Relaxed structures from a DFT study of these cases:
- an O vacancy with 2 N in place of 2 O beside it near the interface of amorphous Al2O3 on bixbyite In2O3(001)
- an O vacancy near the interface of amorphous Al2O3 on bixbyite In2O3(001)

They can include metastable forms and reference structures, such as a clean host or a free molecule. Learned potentials proposed many of the starting structures, and made any amorphous part.

A periodic cell (Al44In48N2O135, charge -2), relaxed in r2SCAN:
229
Lattice="10.1571 0 0 0 10.1571 0 0 0 26.5713" pbc="T T T"
O 6.518 4.066 0.076
O 1.961 4.508 0.24
O 3.893 9.472 0.321
In 2.679 7.776 0.952
In 7.882 2.705 1.108
In 0.098 4.962 1.091
In 7.617 7.763 1.144
In 0.216 9.841 1.063
In 5.293 0.578 1.244
In 2.714 2.798 1.235
In 5.364 5.446 1.266
O 9.317 1.257 2.063
O 1.209 6.455 2.122
O 6.316 9.107 2.112
O 4.213 4.036 2.203
O 4.015 6.802 2.316
O 9.085 8.674 2.446
O 1.731 9.181 2.384
O 3.666 1.346 2.522
O 8.738 4.149 2.458
O 6.806 6.353 2.509
O 6.509 1.759 2.595
O 1.368 3.66 2.656
In 7.83 0.138 3.32
In 2.664 5.266 3.319
In 0.484 7.776 3.649
In 9.98 2.694 3.675
In 5.516 7.78 3.668
In 4.924 2.69 3.76
In 2.662 0.174 3.984
In 7.798 5.245 4.055
O 3.994 8.746 4.742
O 8.746 1.29 4.846
O 1.353 1.727 4.81
O 6.447 3.705 4.799
O 9.103 6.833 4.787
O 6.787 9.212 4.836
O 3.66 4.158 4.885
O 1.729 6.377 4.874
O 9.218 4.053 5.238
O 6.318 6.462 5.218
O 1.242 9.132 5.188
O 4.09 1.358 5.259
In 0.152 0.517 6.213
In 2.68 2.731 6.22
In 7.777 2.723 6.211
In 5.216 4.933 6.229
In 0.156 5.611 6.223
In 2.667 7.805 6.215
In 7.753 7.802 6.203
In 5.217 9.987 6.199
O 6.333 1.388 7.136
O 1.264 4.076 7.2
O 4.098 6.471 7.201
O 9.187 9.14 7.171
O 6.799 4.156 7.526
O 8.736 6.39 7.546
O 3.627 9.239 7.54
O 1.703 1.306 7.57
O 9.108 1.756 7.621
O 6.404 8.771 7.611
O 4.015 3.7 7.653
O 1.34 6.853 7.654
In 7.753 0.186 8.372
In 2.678 5.276 8.435
In 5.559 2.715 8.73
In 0.484 2.732 8.75
In 4.853 7.828 8.75
In 9.957 7.821 8.767
In 2.639 0.187 9.104
In 7.762 5.28 9.069
O 6.408 6.859 9.838
O 6.779 1.29 9.883
O 3.982 1.763 9.877
O 9.11 3.709 9.852
O 1.303 8.796 9.946
O 8.717 9.255 9.938
O 1.703 4.165 9.983
O 3.615 6.417 9.992
O 6.355 4.082 10.248
O 9.191 6.476 10.334
O 4.066 9.172 10.315
O 1.2 1.399 10.363
In 7.784 2.729 11.224
In 5.229 5.585 11.22
In 5.174 0.562 11.263
In 2.667 2.713 11.317
In 0.141 4.924 11.296
In 7.734 7.841 11.256
In 2.664 7.871 11.333
In 0.061 10.052 11.349
O 4.112 4.074 12.176
O 6.242 9.134 12.239
O 9.086 1.391 12.425
O 1.223 6.471 12.385
O 6.341 1.907 12.47
O 8.762 4.134 12.623
O 6.843 6.3 12.553
O 4.011 6.927 12.74
O 9.012 8.831 12.7
O 1.67 9.252 12.741
O 3.573 1.314 12.763
O 1.356 3.671 12.761
In 2.724 5.279 13.396
In 7.448 0.224 13.539
In 5.666 7.582 13.781
In 0.341 7.805 13.797
In 4.904 2.697 13.852
In 9.966 2.738 13.879
In 7.912 5.278 14.162
In 2.518 0.236 14.306
O 3.859 4.281 14.826
O 8.871 7.005 14.888
N 5.887 1.167 14.982
O 6.781 8.85 14.956
O 0.962 1.459 15.103
O 6.81 3.591 15.128
O 8.676 1.041 15.28
O 9.399 4.181 15.335
O 6.124 6.128 15.275
O 2.187 6.299 15.286
O 1.083 8.868 15.49
Al 7.274 1.988 15.789
Al 7.928 8.046 15.978
Al 10.095 0.156 16.116
Al 4.919 0.377 16.216
N 3.248 0.892 16.21
Al 6.04 4.712 16.257
Al 3.075 4.93 16.296
O 1.635 3.854 16.465
Al 1.894 2.03 16.719
Al 0.087 4.754 16.738
Al 1.639 7.315 16.664
O 9.092 9.024 16.955
O 4.653 4.06 17.14
O 0.112 6.483 17.218
O 7.465 4.868 17.422
O 7.039 7.576 17.414
O 0.577 1.068 17.561
O 7.311 2.051 17.582
O 5.656 9.886 17.63
O 2.869 6.117 17.663
O 1.443 8.484 18.055
O 9.774 3.918 18.332
Al 8.01 3.467 18.419
Al 7.585 6.294 18.439
Al 9.85 8.11 18.375
O 2.468 2.722 18.49
Al 4.177 3.177 18.572
Al 5.871 8.283 18.633
Al 6.572 0.802 18.762
O 4.156 7.997 19.001
Al 0.758 0.676 19.28
O 5.036 1.794 19.394
Al 1.11 3.554 19.351
Al 3.366 6.2 19.406
Al 2.6 8.698 19.355
O 6.216 6.582 19.454
O 8.903 6.926 19.474
O 9.742 9.506 19.639
O 6.948 3.89 19.741
O 4.297 4.543 19.669
O 6.827 9.392 19.664
O 2.458 0.245 19.783
O 7.752 1.431 20.073
O 0.317 2.166 20.182
O 1.885 4.853 20.255
O 2.123 7.303 20.312
Al 5.951 5.29 20.623
Al 8.258 9.802 20.701
Al 3.944 0.994 20.776
Al 6.498 2.551 20.933
O 4.295 6.24 21.23
Al 8.575 6.757 21.276
Al 3.699 4.225 21.426
O 3.114 2.462 21.513
Al 9.265 2.245 21.557
Al 1.669 6.144 21.647
O 5.549 1.205 21.741
O 5.454 3.922 21.799
O 7.323 5.646 21.752
O 7.917 8.342 21.824
O 3.753 9.483 21.775
O 9.182 0.52 22.037
O 10.06 6.091 22.006
O 7.767 2.927 22.121
Al 3.992 7.706 22.198
O 0.151 3.373 22.495
O 2.501 4.664 22.688
Al 1.831 2.843 22.808
O 1.505 0.961 22.93
O 2.4 7.345 22.861
Al 6.951 4.217 23.102
Al 2.945 10.143 23.199
Al 0.025 0.068 23.414
Al 9.958 4.93 23.412
Al 6.954 8.273 23.362
Al 5.745 1.173 23.487
O 5.228 7.734 23.483
O 0.11 8.558 23.941
O 6.917 10.009 23.979
O 4.12 0.911 24.114
O 6.173 2.722 24.159
O 8.436 4.647 24.18
O 6.131 5.386 24.157
O 7.957 7.342 24.437
O 0.86 5.859 24.547
Al 1.758 7.699 24.546
O 1.666 3.144 24.58
O 2.496 9.351 24.65
O 9.51 1.058 24.777
Al 4.837 6.344 24.887
Al 2.338 4.869 25.136
O 4.116 4.573 25.27
Al 7.482 5.76 25.293
Al 7.943 0.356 25.375
O 3.142 6.797 25.422
Al 9.451 7.754 25.392
Al 0.486 2.258 25.576
Al 5.284 3.275 25.572
Al 3.24 0.48 25.747
O 6.018 6.734 26.272
O 0.889 8.054 26.297
O 8.621 9.144 26.286
O 4.238 2.016 26.415
O 1.615 1.175 26.505
O 6.95 1.192 26.491
O 9.6 3.237 26.537
O 8.798 6.334 26.541

A periodic cell (Al44In48N2O135), relaxed in r2SCAN:
229
Lattice="10.1571 0 0 0 10.1571 0 0 0 26.5713" pbc="T T T"
O 9.59 3.193 -0.002
O 6.473 3.994 0.155
O 1.951 4.505 0.23
O 3.869 9.466 0.339
In 2.667 7.763 0.928
In 7.866 2.675 1.127
In 0.082 4.939 1.073
In 7.593 7.749 1.127
In 0.207 9.834 1.058
In 5.275 0.567 1.25
In 2.695 2.785 1.213
In 5.338 5.422 1.252
O 9.304 1.232 2.113
O 1.181 6.432 2.133
O 6.298 9.091 2.133
O 4.176 4.034 2.232
O 3.988 6.79 2.322
O 1.703 9.165 2.409
O 3.636 1.337 2.545
O 8.72 4.131 2.489
O 6.774 6.341 2.527
O 9.055 8.656 2.464
O 6.481 1.734 2.637
O 1.348 3.629 2.662
In 7.807 0.116 3.331
In 2.629 5.246 3.311
In 0.453 7.758 3.643
In 9.949 2.682 3.688
In 5.488 7.766 3.664
In 4.884 2.678 3.767
In 2.625 0.162 3.991
In 7.758 5.229 4.063
O 1.311 1.71 4.841
O 6.401 3.684 4.847
O 9.067 6.824 4.817
O 3.967 8.73 4.758
O 8.703 1.279 4.888
O 3.616 4.143 4.91
O 1.692 6.359 4.881
O 6.752 9.201 4.865
O 6.28 6.445 5.243
O 1.201 9.121 5.21
O 4.059 1.344 5.29
O 9.163 4.039 5.272
In 0.106 0.504 6.24
In 2.636 2.717 6.237
In 7.731 2.706 6.248
In 5.172 4.912 6.248
In 0.106 5.603 6.231
In 2.622 7.791 6.216
In 7.708 7.792 6.225
In 5.185 9.973 6.218
O 6.289 1.371 7.223
O 1.204 4.059 7.216
O 4.048 6.457 7.2
O 9.125 9.141 7.207
O 3.586 9.222 7.545
O 1.651 1.304 7.593
O 6.745 4.135 7.593
O 8.67 6.369 7.581
O 6.361 8.763 7.645
O 9.051 1.746 7.678
O 3.972 3.686 7.679
O 1.273 6.84 7.652
In 7.69 0.189 8.45
In 2.619 5.263 8.427
In 0.419 2.728 8.793
In 5.518 2.718 8.795
In 4.801 7.81 8.761
In 9.875 7.799 8.78
In 2.626 0.192 9.105
In 7.694 5.27 9.13
O 3.966 1.748 9.897
O 6.336 6.845 9.877
O 1.254 8.793 9.877
O 6.725 1.302 10.036
O 9.025 3.68 9.953
O 1.634 4.164 9.98
O 3.549 6.407 9.961
O 8.643 9.229 9.978
O 4.041 9.171 10.322
O 1.194 1.394 10.365
O 6.291 4.081 10.357
O 9.092 6.472 10.374
In 2.653 2.723 11.31
In 0.06 4.919 11.307
In 5.136 5.62 11.3
In 7.624 7.842 11.333
In 2.596 7.859 11.289
In 0.069 10.023 11.322
In 5.122 0.546 11.375
In 7.648 2.755 11.391
O 4.045 4.053 12.213
O 9.099 1.425 12.349
O 1.118 6.475 12.346
O 6.186 9.142 12.375
O 6.662 6.422 12.643
O 3.561 1.292 12.72
O 1.297 3.699 12.716
O 3.923 6.9 12.66
O 9.016 8.846 12.697
O 1.636 9.22 12.659
O 6.305 1.805 12.849
O 8.703 4.166 12.776
In 2.629 5.329 13.368
In 7.621 0.183 13.472
In 10.04 2.689 13.839
In 0.357 7.782 13.864
In 4.667 2.662 14.11
In 7.745 5.409 14.144
In 5.316 7.679 14.06
In 2.695 0.054 14.275
O 3.728 4.426 14.823
O 8.7 7.181 14.806
O 1.165 1.532 15.049
O 6.551 3.421 15.149
O 6.64 9.331 15.143
O 8.752 1.159 15.151
O 1.921 6.394 15.234
O 6.108 6.081 15.302
N 3.896 8.637 15.406
O 1.126 9.06 15.353
O 9.164 3.849 15.558
N 3.837 1.379 15.764
Al 7.91 2.555 15.87
Al 7.91 8.301 15.973
Al 0.08 0.242 16.05
Al 4.94 10.005 16.1
Al 6.019 4.688 16.348
Al 2.994 5.033 16.305
Al 2.433 7.772 16.305
O 1.549 3.979 16.497
Al 2.131 2.148 16.591
Al 10.084 4.729 16.86
O 9.192 9.152 16.874
O 4.577 4.093 17.11
O 9.648 6.388 17.334
O 7.106 7.643 17.346
O 0.865 1.065 17.447
O 7.456 4.755 17.443
O 7.425 2.075 17.48
O 3.159 6.32 17.503
O 5.7 9.94 17.657
O 1.597 8.414 17.843
Al 9.985 8.057 18.217
Al 7.874 6.324 18.261
O 2.547 2.73 18.409
O 9.763 3.854 18.433
Al 4.239 3.214 18.562
Al 8.005 3.352 18.638
Al 6.043 8.319 18.648
Al 6.67 0.886 18.683
O 4.302 8.102 19.004
Al 0.916 0.684 19.191
Al 1.162 3.493 19.345
Al 3.68 6.346 19.298
Al 2.658 8.663 19.259
O 5.124 1.855 19.384
O 6.398 6.601 19.353
O 8.966 7.096 19.548
O 9.948 9.485 19.524
O 4.279 4.608 19.638
O 7.043 9.524 19.614
O 2.592 0.212 19.679
O 6.859 3.998 19.768
O 7.888 1.786 19.875
O 0.432 2.082 20.155
O 2.225 7.214 20.156
O 1.87 4.721 20.331
Al 6.016 5.387 20.62
Al 8.494 9.572 20.642
Al 4.018 0.973 20.738
Al 6.471 2.63 20.915
O 4.464 6.384 21.138
Al 8.627 6.718 21.27
Al 9.234 2.228 21.426
Al 3.683 4.183 21.367
O 3.142 2.414 21.48
Al 1.71 6.114 21.544
O 5.612 1.21 21.701
O 5.434 3.971 21.805
O 7.364 5.649 21.795
O 7.974 8.299 21.837
O 3.793 9.507 21.772
O 9.195 0.487 21.926
O 10.12 6.08 21.986
O 7.762 2.909 22.116
Al 4.05 7.737 22.188
O 0.142 3.349 22.415
O 2.562 4.654 22.694
Al 1.821 2.838 22.756
O 2.433 7.332 22.771
O 1.502 0.965 22.93
Al 6.975 4.21 23.101
Al 2.963 0.02 23.174
Al 0.008 0.082 23.365
Al 10.008 4.906 23.373
Al 6.983 8.269 23.355
Al 5.774 1.179 23.454
O 5.261 7.721 23.504
O 0.137 8.579 23.929
O 6.93 10.003 23.969
O 4.14 0.933 24.104
O 6.199 2.71 24.177
O 8.488 4.647 24.174
O 6.167 5.362 24.199
O 1.611 3.174 24.544
O 0.878 5.889 24.531
O 7.987 7.362 24.454
Al 1.788 7.686 24.463
O 2.546 9.327 24.61
O 9.486 1.057 24.74
Al 4.864 6.342 24.886
Al 2.348 4.871 25.112
O 4.128 4.571 25.315
Al 7.544 5.779 25.26
Al 7.938 0.346 25.37
O 3.156 6.796 25.399
Al 9.494 7.766 25.387
Al 0.462 2.253 25.541
Al 5.285 3.254 25.576
Al 3.244 0.458 25.724
O 6.042 6.727 26.298
O 0.906 8.086 26.31
O 8.639 9.143 26.3
O 4.226 1.993 26.429
O 6.954 1.144 26.53
O 1.597 1.168 26.485
O 8.819 6.33 26.554

A periodic cell (Al44In48N2O135), relaxed in r2SCAN:
229
Lattice="10.1571 0 0 0 10.1571 0 0 0 26.5713" pbc="T T T"
O 6.52 4.034 0.131
O 1.975 4.535 0.257
O 3.884 9.465 0.341
In 2.67 7.769 0.939
In 7.888 2.696 1.123
In 0.094 4.959 1.07
In 7.603 7.755 1.137
In 0.216 9.838 1.065
In 5.288 0.574 1.248
In 2.71 2.797 1.22
In 5.335 5.43 1.235
O 9.314 1.243 2.095
O 1.191 6.441 2.137
O 6.306 9.097 2.125
O 4.199 4.036 2.227
O 3.996 6.792 2.316
O 1.714 9.167 2.41
O 3.651 1.338 2.538
O 8.742 4.143 2.478
O 6.779 6.34 2.514
O 9.067 8.663 2.466
O 6.497 1.742 2.625
O 1.365 3.634 2.666
In 7.816 0.122 3.322
In 2.644 5.248 3.308
In 0.465 7.76 3.647
In 9.966 2.683 3.68
In 5.499 7.763 3.655
In 4.9 2.675 3.76
In 2.642 0.157 3.985
In 7.77 5.227 4.05
O 3.977 8.719 4.75
O 1.325 1.703 4.827
O 6.42 3.685 4.816
O 9.081 6.815 4.801
O 6.766 9.193 4.846
O 8.723 1.275 4.863
O 3.631 4.138 4.899
O 1.706 6.354 4.879
O 6.289 6.441 5.225
O 1.22 9.113 5.205
O 4.067 1.334 5.271
O 9.182 4.035 5.255
In 0.122 0.495 6.221
In 2.653 2.705 6.219
In 7.748 2.7 6.223
In 5.189 4.904 6.23
In 0.122 5.593 6.222
In 2.635 7.779 6.216
In 7.721 7.78 6.202
In 5.193 9.96 6.2
O 6.304 1.361 7.153
O 1.228 4.046 7.197
O 4.062 6.44 7.191
O 9.147 9.12 7.181
O 6.761 4.13 7.545
O 3.598 9.209 7.54
O 1.676 1.284 7.578
O 9.078 1.727 7.636
O 8.685 6.365 7.556
O 6.369 8.742 7.615
O 3.984 3.666 7.66
O 1.289 6.822 7.65
In 7.714 0.159 8.389
In 2.636 5.239 8.42
In 4.819 7.795 8.749
In 0.453 2.705 8.758
In 5.526 2.694 8.75
In 9.885 7.783 8.775
In 2.612 0.158 9.105
In 7.701 5.273 9.091
O 9.062 3.683 9.845
O 6.742 1.27 9.9
O 3.953 1.731 9.9
O 3.578 6.374 9.948
O 6.356 6.849 9.872
O 1.255 8.765 9.883
O 1.663 4.132 9.98
O 8.648 9.211 9.962
O 6.302 4.076 10.269
O 4.03 9.14 10.312
O 1.174 1.362 10.358
O 9.114 6.454 10.357
In 7.74 2.724 11.242
In 5.141 0.527 11.291
In 2.629 2.676 11.331
In 0.072 4.887 11.292
In 5.176 5.579 11.27
In 2.6 7.797 11.267
In 7.647 7.819 11.343
In 0.023 10.013 11.332
O 4.077 4.019 12.207
O 6.155 9.124 12.339
O 9.088 1.388 12.414
O 1.157 6.423 12.35
O 6.311 1.89 12.491
O 8.696 4.126 12.629
O 6.703 6.356 12.637
O 1.632 9.18 12.622
O 1.281 3.628 12.725
O 3.926 6.826 12.654
O 8.976 8.838 12.717
O 3.549 1.277 12.795
In 2.639 5.237 13.383
In 7.456 0.223 13.512
In 0.358 7.783 13.8
In 4.878 2.694 13.899
In 9.953 2.725 13.91
In 5.368 7.597 13.968
In 7.808 5.281 14.147
In 2.68 10.142 14.209
O 8.877 6.979 14.799
O 3.579 4.136 14.854
N 5.816 1.131 15.04
O 6.725 3.584 15.112
O 6.847 8.861 15.059
O 8.8 1.199 15.226
O 1.366 1.606 15.248
O 2.132 6.421 15.241
O 9.355 4.177 15.33
O 6.018 6.069 15.288
O 1.092 9.108 15.316
N 3.916 8.796 15.381
Al 7.233 1.993 15.781
Al 5.432 9.749 15.879
Al 8.091 8.01 16.001
Al 0.016 0.223 16.101
Al 6.049 4.701 16.345
Al 3.033 5.062 16.284
Al 2.527 7.808 16.337
O 1.485 4.204 16.648
Al 1.566 2.434 16.829
Al 9.982 4.894 16.794
O 9.186 9.103 16.897
O 4.619 3.997 17.1
O 7.484 4.805 17.433
O 9.573 6.504 17.364
O 7.103 7.592 17.367
O 3.294 6.35 17.5
O 0.571 1.144 17.574
O 7.309 2.029 17.552
O 5.709 9.854 17.586
O 1.582 8.429 17.851
Al 7.841 6.331 18.34
Al 9.941 8.102 18.294
O 2.434 2.749 18.418
O 9.732 3.876 18.369
Al 7.974 3.398 18.473
Al 4.176 3.19 18.573
Al 5.987 8.274 18.613
Al 6.55 0.798 18.721
O 4.266 8.152 19.058
Al 0.782 0.708 19.302
Al 3.744 6.376 19.317
O 6.279 6.512 19.309
Al 2.615 8.687 19.289
O 4.996 1.771 19.359
Al 1.062 3.574 19.409
O 4.237 4.578 19.644
O 8.925 7.066 19.598
O 6.89 9.408 19.642
O 9.833 9.507 19.586
O 2.47 0.234 19.728
O 6.897 3.873 19.748
O 7.763 1.47 20.022
O 0.334 2.162 20.216
O 2.218 7.212 20.163
O 1.815 4.738 20.404
Al 6.032 5.317 20.609
Al 8.313 9.801 20.663
Al 3.969 0.978 20.764
Al 6.521 2.555 20.946
O 4.447 6.344 21.16
Al 8.608 6.812 21.327
Al 3.698 4.21 21.4
O 3.13 2.441 21.499
Al 9.303 2.266 21.606
Al 1.691 6.152 21.566
O 5.572 1.215 21.736
O 5.464 3.953 21.785
O 7.368 5.664 21.76
O 3.763 9.51 21.771
O 7.924 8.392 21.858
O 9.214 0.526 22.016
O 10.102 6.133 22.032
O 7.79 2.939 22.131
Al 4.047 7.736 22.183
O 0.186 3.39 22.543
Al 1.878 2.866 22.831
O 2.611 4.661 22.756
O 2.429 7.347 22.786
O 1.515 0.981 22.955
Al 6.964 4.241 23.099
Al 2.961 0.01 23.196
Al 0.037 0.072 23.41
Al 9.989 4.965 23.415
Al 6.963 8.315 23.377
Al 5.753 1.195 23.486
O 5.242 7.76 23.51
O 0.139 8.563 23.947
O 6.92 10.039 24.001
O 4.13 0.929 24.126
O 6.182 2.741 24.169
O 8.461 4.678 24.182
O 6.147 5.403 24.169
O 7.973 7.381 24.454
Al 1.783 7.687 24.488
O 1.709 3.145 24.616
O 0.892 5.883 24.561
O 2.526 9.336 24.634
O 9.516 1.058 24.779
Al 4.862 6.373 24.892
Al 2.38 4.877 25.137
Al 7.513 5.797 25.273
Al 7.95 0.367 25.387
O 4.163 4.6 25.384
O 3.157 6.807 25.402
Al 9.48 7.776 25.403
Al 0.497 2.255 25.569
Al 5.306 3.264 25.599
Al 3.244 0.465 25.744
O 6.046 6.748 26.292
O 0.901 8.086 26.323
O 8.633 9.156 26.31
O 4.242 2.003 26.437
O 1.613 1.164 26.52
O 6.957 1.185 26.522
O 9.613 3.218 26.559
O 8.816 6.344 26.551

A periodic cell (Al44In48N2O135), relaxed in r2SCAN:
229
Lattice="10.1571 0 0 0 10.1571 0 0 0 26.5713" pbc="T T T"
O 9.596 3.18 -0.002
O 6.576 4.026 0.133
O 1.968 4.534 0.204
O 3.873 9.42 0.33
In 2.647 7.731 0.928
In 0.1 4.939 1.036
In 7.589 7.72 1.143
In 0.205 9.806 1.081
In 7.884 2.675 1.151
In 2.712 2.802 1.187
In 5.294 5.396 1.181
In 5.266 0.542 1.255
O 9.303 1.217 2.107
O 1.177 6.418 2.131
O 6.297 9.074 2.126
O 4.195 4.01 2.228
O 3.979 6.765 2.297
O 1.707 9.132 2.412
O 3.635 1.321 2.529
O 8.753 4.133 2.481
O 6.747 6.303 2.499
O 9.055 8.635 2.467
O 6.485 1.715 2.63
O 1.365 3.615 2.643
In 7.807 0.101 3.327
In 2.636 5.227 3.301
In 0.459 7.736 3.647
In 5.483 7.733 3.643
In 9.967 2.674 3.676
In 4.889 2.657 3.756
In 2.633 0.142 3.976
In 7.759 5.212 4.037
O 3.97 8.702 4.741
O 1.32 1.693 4.824
O 6.411 3.67 4.814
O 9.071 6.8 4.799
O 6.755 9.175 4.843
O 8.717 1.263 4.864
O 3.622 4.125 4.897
O 1.7 6.337 4.875
O 6.283 6.427 5.22
O 1.213 9.102 5.203
O 4.057 1.319 5.268
O 9.176 4.024 5.254
In 0.116 0.487 6.217
In 2.648 2.695 6.217
In 7.742 2.691 6.218
In 5.183 4.894 6.224
In 0.114 5.581 6.22
In 2.63 7.769 6.21
In 7.713 7.769 6.197
In 5.188 9.948 6.191
O 6.296 1.353 7.15
O 1.225 4.04 7.198
O 4.059 6.433 7.189
O 9.139 9.114 7.178
O 6.758 4.125 7.544
O 3.593 9.202 7.535
O 1.67 1.28 7.576
O 9.073 1.723 7.637
O 8.681 6.361 7.556
O 1.284 6.815 7.647
O 6.365 8.735 7.612
O 3.98 3.66 7.659
In 7.708 0.156 8.384
In 2.634 5.236 8.417
In 5.526 2.694 8.747
In 4.814 7.792 8.744
In 0.448 2.705 8.756
In 9.883 7.782 8.77
In 2.612 0.159 9.099
In 7.697 5.274 9.09
O 9.062 3.689 9.85
O 6.744 1.274 9.898
O 3.95 1.735 9.9
O 3.575 6.375 9.947
O 6.353 6.853 9.874
O 1.252 8.768 9.876
O 1.659 4.137 9.982
O 8.646 9.214 9.959
O 6.301 4.081 10.27
O 4.03 9.144 10.307
O 1.175 1.368 10.356
O 9.111 6.458 10.357
In 7.743 2.733 11.242
In 5.141 0.534 11.286
In 2.627 2.685 11.328
In 0.071 4.896 11.294
In 5.176 5.586 11.269
In 2.599 7.804 11.261
In 7.644 7.826 11.34
In 0.02 10.022 11.325
O 4.074 4.03 12.208
O 6.155 9.136 12.338
O 9.093 1.403 12.417
O 1.155 6.434 12.352
O 6.308 1.903 12.483
O 8.7 4.139 12.644
O 6.704 6.365 12.644
O 1.635 9.193 12.609
O 1.285 3.639 12.733
O 3.927 6.837 12.652
O 8.972 8.85 12.711
O 3.547 1.297 12.797
In 2.639 5.251 13.385
In 7.459 0.244 13.504
In 0.356 7.805 13.793
In 4.882 2.716 13.892
In 9.955 2.748 13.924
In 5.37 7.608 13.964
In 2.667 0.013 14.201
In 7.814 5.3 14.16
O 8.883 7 14.807
O 3.605 4.175 14.86
N 5.828 1.16 15.03
O 6.845 8.883 15.05
O 6.727 3.61 15.117
O 8.806 1.23 15.224
O 2.134 6.448 15.239
O 1.367 1.647 15.293
O 6.026 6.093 15.306
O 1.073 9.158 15.286
O 9.363 4.195 15.362
N 3.915 8.826 15.364
Al 7.242 2.02 15.781
Al 5.43 9.779 15.856
Al 8.089 8.041 15.993
Al 0.022 0.266 16.106
Al 3.048 5.094 16.287
Al 2.544 7.833 16.317
Al 6.048 4.715 16.356
O 1.499 4.25 16.666
Al 9.993 4.928 16.822
Al 1.543 2.484 16.88
O 9.179 9.141 16.889
O 4.618 4.018 17.127
O 7.5 4.818 17.439
O 9.576 6.538 17.38
O 7.103 7.622 17.363
O 3.343 6.398 17.481
O 0.546 1.186 17.604
O 7.324 2.056 17.55
O 5.708 9.887 17.562
O 1.574 8.479 17.794
Al 7.809 6.35 18.334
Al 9.925 8.142 18.276
O 9.763 3.933 18.435
O 2.409 2.816 18.48
Al 7.996 3.415 18.492
Al 4.167 3.221 18.608
Al 5.978 8.321 18.581
Al 6.54 0.827 18.709
O 4.267 8.22 19.054
Al 2.61 8.732 19.221
Al 0.762 0.743 19.328
Al 3.851 6.426 19.289
O 6.175 6.502 19.253
O 4.98 1.78 19.352
Al 1.086 3.617 19.524
O 8.861 7.096 19.597
O 6.882 9.425 19.622
O 9.824 9.524 19.593
O 2.454 0.256 19.719
O 6.877 3.881 19.737
O 4.202 4.601 19.682
O 7.741 1.478 20.009
O 2.175 7.233 20.033
O 0.324 2.189 20.262
O 1.831 4.739 20.639
Al 5.989 5.304 20.592
Al 8.285 9.841 20.661
Al 3.961 0.992 20.765
Al 6.529 2.562 20.949
O 4.427 6.372 21.16
Al 8.526 6.853 21.319
Al 1.554 6.345 21.421
O 3.111 2.435 21.494
Al 3.669 4.232 21.499
O 5.573 1.219 21.736
Al 9.348 2.291 21.686
O 7.308 5.696 21.739
O 5.465 3.949 21.783
O 3.749 9.501 21.763
O 7.876 8.432 21.859
O 9.194 0.542 22.029
O 10.032 6.175 21.996
O 7.813 2.976 22.117
Al 4.037 7.737 22.198
O 0.251 3.406 22.603
O 2.383 7.314 22.713
O 1.496 0.944 22.945
Al 1.94 2.813 22.932
Al 6.936 4.251 23.088
O 2.857 4.454 23.08
Al 2.944 10.145 23.188
Al 0.018 0.046 23.414
Al 9.974 4.986 23.394
Al 6.935 8.328 23.389
Al 5.725 1.194 23.49
O 5.221 7.767 23.522
O 0.123 8.533 23.932
O 6.89 10.042 24.016
O 4.098 0.92 24.118
O 8.442 4.695 24.15
O 6.168 2.739 24.164
O 6.12 5.399 24.165
O 7.954 7.382 24.444
O 0.914 5.843 24.506
Al 1.763 7.631 24.469
O 2.521 9.286 24.609
O 1.726 3.009 24.705
O 9.495 1.024 24.784
Al 4.867 6.377 24.91
Al 2.446 4.79 25.046
Al 7.5 5.788 25.269
O 3.159 6.772 25.332
Al 7.926 0.354 25.402
Al 9.458 7.772 25.402
Al 0.474 2.189 25.613
Al 5.347 3.228 25.642
O 4.233 4.606 25.583
Al 3.22 0.423 25.744
O 6.06 6.755 26.289
O 0.893 8.045 26.3
O 8.619 9.143 26.318
O 4.24 1.962 26.435
O 6.931 1.185 26.524
O 8.814 6.33 26.531
O 1.588 1.087 26.555
